Relaxed structures: GaAs0.625Sb0.375/In0.5Ga0.5As0.875Sb0.125 on In0.5Al0.5As(001)

Each layer is strained to the substrate's lattice, and an alloy is one quasirandom cell.

Bulk GaAs0.625Sb0.375, strained in its (001) plane (GaAs0.625Sb0.375), relaxed in r2SCAN+rVV10:
{"group": "Pm", "cell": {"a": 8.31, "b": 8.31, "c": 11.548, "beta": 90.0}, "sites": [["As", "1a", 0.2455, 0, 0.4325], ["As", "1b", 0.2449, 0.5, 0.9426], ["As", "1b", 0.2472, 0.5, 0.4331], ["As", "1b", 0.7537, 0.5, 0.4328], ["As", "2c", 0.0033, 0.254, 0.1925], ["As", "2c", 0.0054, 0.2536, 0.6826], ["As", "2c", 0.4963, 0.2538, 0.1917], ["Ga", "1a", 0.0005, 0, 0.0804], ["Ga", "1a", 0.0125, 0, 0.5656], ["Ga", "1a", 0.485, 0, 0.554], ["Ga", "1a", 0.4994, 0, 0.0754], ["Ga", "1b", 0.0014, 0.5, 0.558], ["Ga", "1b", 0.0111, 0.5, 0.0713], ["Ga", "1b", 0.4872, 0.5, 0.0671], ["Ga", "1b", 0.5002, 0.5, 0.5451], ["Ga", "2c", 0.2387, 0.2633, 0.815], ["Ga", "2c", 0.2482, 0.2511, 0.3144], ["Ga", "2c", 0.7513, 0.2623, 0.3066], ["Ga", "2c", 0.7633, 0.2501, 0.8052], ["Sb", "1a", 0.2458, 0, 0.9418], ["Sb", "1a", 0.7519, 0, 0.4339], ["Sb", "1a", 0.7543, 0, 0.9417], ["Sb", "1b", 0.7532, 0.5, 0.9411], ["Sb", "2c", 0.4967, 0.2541, 0.6838]]}

Bulk In0.5Ga0.5As0.875Sb0.125, strained in its (001) plane (14 As, 8 Ga, 8 In and 2 Sb atoms), relaxed in r2SCAN+rVV10:
32
Lattice="8.3099 0 0 0 8.3099 0 0 0 11.9372" pbc="T T T"
Ga 4.042 4.19 0.617
Ga 0.133 4.291 0.676
Ga 4.107 8.266 0.706
In 0.017 8.186 0.784
Sb 6.231 4.171 2.038
As 2.103 4.28 2.143
As 6.094 8.296 2.159
As 2.194 8.199 2.261
In 2.113 2.118 3.679
Ga 2.134 6.203 3.688
In 6.191 2.037 3.769
In 6.186 6.273 3.79
As 0.133 6.242 5.128
As 0.02 2.06 5.249
As 4.025 6.134 5.246
As 4.129 2.18 5.366
In 0.039 4.19 6.764
Ga 4.112 4.21 6.76
In 0.064 8.267 6.786
In 4.112 8.263 6.76
As 6.117 4.278 8.18
As 2.195 4.168 8.3
As 6.227 8.183 8.289
As 2.106 8.293 8.402
Ga 2.196 2.088 9.669
In 6.105 2.107 9.665
Ga 2.116 6.216 9.73
Ga 6.19 6.196 9.732
As 0.013 6.158 11.053
Sb 0.103 2.156 11.168
As 4.137 6.243 11.165
As 4.035 2.057 11.272

A superlattice of the two layers (38 As, 36 Ga, 12 In and 10 Sb atoms), relaxed in r2SCAN:
96
Lattice="8.3099 0 0 0 8.3099 0 0 0 35.2293" pbc="T T T"
Ga 0.045 0.01 0.752
Ga 0.019 4.146 0.76
Ga 4.132 4.165 0.84
Ga 4.114 8.306 0.814
As 6.256 8.307 2.105
As 2.055 0.015 2.189
As 2.048 4.142 2.208
As 6.257 4.161 2.161
Ga 6.245 2.053 3.535
Ga 1.992 6.251 3.533
Ga 6.315 6.259 3.504
Ga 2.063 2.061 3.59
As 4.166 2.033 4.944
As 8.297 2.049 4.953
Sb 4.161 6.256 5.006
As 8.302 6.271 4.96
Ga 8.305 4.156 6.257
Ga 8.305 0.013 6.413
Ga 4.162 4.021 6.367
Ga 4.159 0.112 6.516
As 2.043 0.047 7.864
As 6.267 0.047 7.868
Sb 2.043 4.123 7.873
Sb 6.269 4.125 7.878
Ga 2.075 6.344 9.292
Ga 6.236 6.344 9.286
Ga 1.966 1.98 9.405
Ga 6.347 1.983 9.401
Sb 4.161 2.03 10.868
As 8.307 2.032 10.885
Sb 4.162 6.278 10.873
Sb 8.305 6.263 10.874
Ga 0 4.043 12.328
Ga 8.301 0.098 12.395
Ga 4.16 4.145 12.398
Ga 4.17 0.007 12.502
As 2.064 4.117 13.741
As 2.045 0.031 13.783
As 6.272 0.034 13.844
As 6.25 4.111 13.761
Ga 1.986 6.228 15.071
Ga 6.334 6.201 15.118
Ga 2.086 2.074 15.189
Ga 6.227 2.099 15.26
As 0.03 6.166 16.537
As 0.043 2.147 16.572
As 4.114 2.058 16.642
Sb 4.138 6.242 16.57
Ga 4.043 4.081 18.042
Ga 0.118 4.167 17.968
Ga 4.131 0.062 18.132
In 0.017 8.304 18.102
Sb 6.255 4.131 19.419
As 2.063 4.213 19.503
As 6.13 0.026 19.556
As 2.174 8.243 19.628
Ga 2.113 6.196 21.021
In 2.093 2.11 21.113
In 6.207 6.268 21.139
In 6.209 2.043 21.204
As 0.137 6.239 22.513
As 4.024 6.13 22.59
As 0.02 2.057 22.699
As 4.127 2.177 22.775
In 0.04 4.203 24.18
Ga 4.107 4.22 24.15
In 0.063 8.248 24.205
In 4.111 8.245 24.15
As 6.108 4.281 25.588
As 2.201 4.175 25.712
As 6.218 8.176 25.703
As 2.114 8.288 25.816
Ga 2.199 2.09 27.089
In 6.099 2.108 27.085
Ga 2.119 6.216 27.154
Ga 6.183 6.19 27.152
As 0.011 6.154 28.474
Sb 0.104 2.171 28.595
As 4.134 6.241 28.597
As 4.032 2.061 28.709
Ga 4.039 4.197 30.003
Ga 0.136 4.303 30.063
In 0.013 8.187 30.133
Ga 4.103 8.26 30.083
Sb 6.227 4.183 31.433
As 2.105 4.301 31.549
As 6.103 8.28 31.521
As 2.174 8.184 31.632
In 2.104 2.106 33.035
In 6.197 2.019 33.127
Ga 2.121 6.225 33.129
In 6.195 6.286 33.195
As 0.022 2.072 34.629
As 0.111 6.24 34.604
As 4.124 2.088 34.714
As 4.046 6.227 34.685
